Relaxed surfaces of Sn2CdCu5Te4Se4 (P-42m)

Miller indices refer to the conventional cell with roughly a = 5.9 Å, c = 11.9 Å. A slab's termination, or an adsorbate's site, needn't be the most stable one. Unless it was free, the lattice is the bulk crystal's, which may come from another functional.

A (001) slab (1 Cd, 5 Cu, 4 Se, 2 Sn and 4 Te atoms), relaxed in r2SCAN with the first 8 atoms held:
16
Lattice="5.9307 0 0 0 5.9307 0 0 0 26.2499" pbc="T T F"
Se 1.421 1.421 11.223
Se 4.51 4.51 11.223
Cu 2.965 0 12.424
Cu 0 2.965 12.424
Te 4.445 1.486 13.903
Te 1.486 4.445 13.903
Sn 0 0 15.742
Cd 2.965 2.965 15.742
Cu 2.965 0 8.388
Se 4.605 1.536 8.364
Se 1.326 4.394 8.364
Cu 0 0 9.742
Sn 2.965 2.965 9.746
Te 1.665 1.253 17.589
Cu 0 2.965 17.597
Te 4.266 4.678 17.589

A (001) slab (1 Cd, 5 Cu, 4 Se, 2 Sn and 4 Te atoms), relaxed in r2SCAN with the first 6 atoms held:
16
Lattice="5.9307 0 0 0 5.9307 0 0 0 24.7713" pbc="T T F"
Se 1.421 1.421 11.223
Se 4.51 4.51 11.223
Cu 2.965 0 12.424
Cu 0 2.965 12.424
Te 4.445 1.486 13.903
Te 1.486 4.445 13.903
Cu 2.965 0 7.638
Cu 0 2.965 7.638
Se 4.567 1.364 8.328
Se 1.364 4.567 8.328
Sn 2.965 2.965 9.802
Cu 0 0 9.9
Sn 0 0 15.76
Cd 2.965 2.965 15.809
Te 1.449 1.449 17.549
Te 4.482 4.482 17.549

A (112) slab (3 Cd, 15 Cu, 12 Se, 6 Sn and 12 Te atoms), relaxed in r2SCAN with the first 16 atoms held:
48
Lattice="8.3873 0 0 0 14.5342 0 0 0 22.4935" pbc="T T F"
Te 2.101 3.352 10.615
Te 6.286 3.352 10.615
Se 0 0.004 10.71
Se 2.184 10.964 10.859
Se 6.203 10.964 10.859
Se 4.194 14.437 10.853
Te 0 7.569 11.022
Te 4.194 7.563 11.029
Cu 2.097 0.934 11.474
Cu 6.29 0.934 11.474
Sn 0 4.854 11.676
Cd 4.194 4.854 11.676
Sn 0 12.121 11.676
Cu 4.194 12.121 11.676
Cu 2.097 8.774 11.879
Cu 6.29 8.774 11.879
Te 2.106 5.883 7.109
Te 6.281 5.883 7.109
Te 4.194 10.053 7.392
Se 4.194 2.472 7.482
Te 0 10.132 7.492
Se 2.01 13.412 7.494
Se 6.377 13.412 7.494
Se 0 2.343 7.594
Cu 2.043 3.431 8.026
Cu 6.344 3.431 8.026
Cd 0 7.428 8.14
Sn 4.194 7.356 8.2
Sn 4.194 0.008 8.254
Cu 0 0.094 8.268
Cu 2.118 11.198 8.441
Cu 6.269 11.198 8.441
Te 2.252 0.916 14.079
Te 6.135 0.916 14.079
Se 4.194 11.924 14.085
Se 2.11 8.584 14.265
Se 6.277 8.584 14.265
Cu 0 9.604 14.343
Se 0 11.979 14.296
Cu 2.133 12.964 14.345
Cu 6.254 12.964 14.345
Te 4.194 4.822 14.53
Cd 0 2.32 14.593
Te 0 5.073 14.558
Cu 2.192 6.3 14.583
Cu 6.195 6.3 14.583
Sn 4.194 9.719 15.583
Sn 4.194 2.174 15.793

A (101) slab (4 Cd, 20 Cu, 16 Se, 8 Sn and 16 Te atoms), relaxed in r2SCAN with the first 24 atoms held:
64
Lattice="11.8615 0 0 0 13.2691 0 0 0 24.9907" pbc="T T F"
Se 1.421 2.026 10.591
Se 7.352 2.026 10.591
Cu 0 6.325 11.012
Cu 5.931 6.325 11.012
Cu 2.965 0.317 11.326
Cu 8.896 0.317 11.326
Se 4.51 4.56 11.857
Se 10.441 4.56 11.857
Te 1.486 11.6 11.994
Te 7.417 11.6 11.994
Cu 0 2.658 12.495
Cu 5.931 2.658 12.495
Cd 2.965 9.293 12.495
Cd 8.896 9.293 12.495
Te 1.486 6.986 12.997
Te 7.417 6.986 12.997
Se 4.51 0.756 13.133
Se 10.441 0.756 13.133
Cu 2.965 4.999 13.665
Cu 8.896 4.999 13.665
Cu 0 12.261 13.978
Cu 5.931 12.261 13.978
Se 1.421 3.29 14.399
Se 7.352 3.29 14.399
Te 0.981 9.741 7.443
Te 7.672 10.054 7.623
Se 4.266 3.367 7.7
Se 10.133 3.299 7.812
Cd 2.837 11.543 7.99
Cu 11.751 4.677 8.54
Cu 2.46 8.256 8.821
Cu 8.326 8.035 8.89
Cu 5.698 2.198 9.007
Cu 11.467 1.904 9.15
Se 7.289 5.963 9.106
Te 10.14 12.977 9.109
Se 1.576 6.026 9.205
Te 4.603 13.079 9.231
Sn 6.068 10.695 9.718
Sn 3.047 3.944 9.793
Sn 8.815 4.063 9.89
Sn 11.649 10.797 9.86
Te 10.376 8.31 10.344
Te 4.48 8.411 10.283
Te 4.445 10.276 14.647
Te 10.411 10.174 14.708
Sn 2.884 1.253 15.1
Sn 5.718 7.789 15.131
Sn 8.978 1.372 15.198
Sn 0.137 7.891 15.273
Cu 5.536 3.412 15.841
Te 10.534 5.507 15.759
Se 7.506 12.56 15.786
Te 4.209 5.609 15.882
Se 1.358 12.623 15.885
Cu 11.628 3.119 15.984
Cu 2.395 10.551 16.101
Cu 8.39 10.33 16.169
Cu 5.82 0.639 16.45
Cd 8.768 7.043 17
Se 4.203 2.018 17.178
Se 10.197 1.95 17.291
Te 1.741 8.532 17.367
Te 6.912 8.845 17.548

A (102) slab (3 Cd, 15 Cu, 12 Se, 6 Sn and 12 Te atoms), relaxed in r2SCAN with the first 16 atoms held:
48
Lattice="5.9307 0 0 0 16.7806 0 0 0 25.3706" pbc="T T F"
Te 4.445 1.853 11.385
Cu 0 16.542 11.386
Sn 0 4.204 11.634
Se 4.51 10.588 11.638
Cu 0 12.594 11.634
Se 4.51 14.601 11.63
Te 4.445 6.556 11.883
Cu 0 8.647 11.882
Cu 2.965 14.446 13.484
Te 1.486 16.542 13.478
Se 1.421 12.592 13.64
Cd 2.965 2.108 13.732
Sn 2.965 10.498 13.732
Se 1.421 8.405 13.823
Te 1.486 4.455 13.985
Cu 2.965 6.551 13.98
Te 4.516 6.29 6.983
Sn 0.162 8.701 7.194
Te 4.156 10.722 7.441
Se 4.616 1.978 7.49
Se 4.53 14.674 7.501
Cu 5.437 4.102 7.798
Cu 5.498 16.729 8.121
Cu 5.548 12.673 8.258
Cu 3.042 1.891 9.217
Te 1.559 4.018 9.292
Cd 3.1 6.456 9.365
Se 1.484 0.029 9.51
Sn 2.972 14.637 9.515
Cu 3.038 10.65 9.739
Se 1.458 12.51 9.68
Te 1.421 8.665 9.752
Te 4.492 14.326 15.581
Se 4.48 6.422 15.808
Cu 5.892 8.353 15.786
Se 4.54 10.436 15.79
Cu 0.233 12.363 15.783
Sn 5.904 16.736 15.861
Cu 5.849 4.501 16.031
Te 4.435 2.336 16.121
Cu 2.627 10.159 17.085
Cd 2.491 14.31 17.515
Cu 2.366 2.248 17.555
Se 1.28 8.384 17.769
Se 1.38 4.319 17.884
Sn 2.992 6.412 18.046
Te 1.209 12 18.096
Te 1.391 0.009 18.247
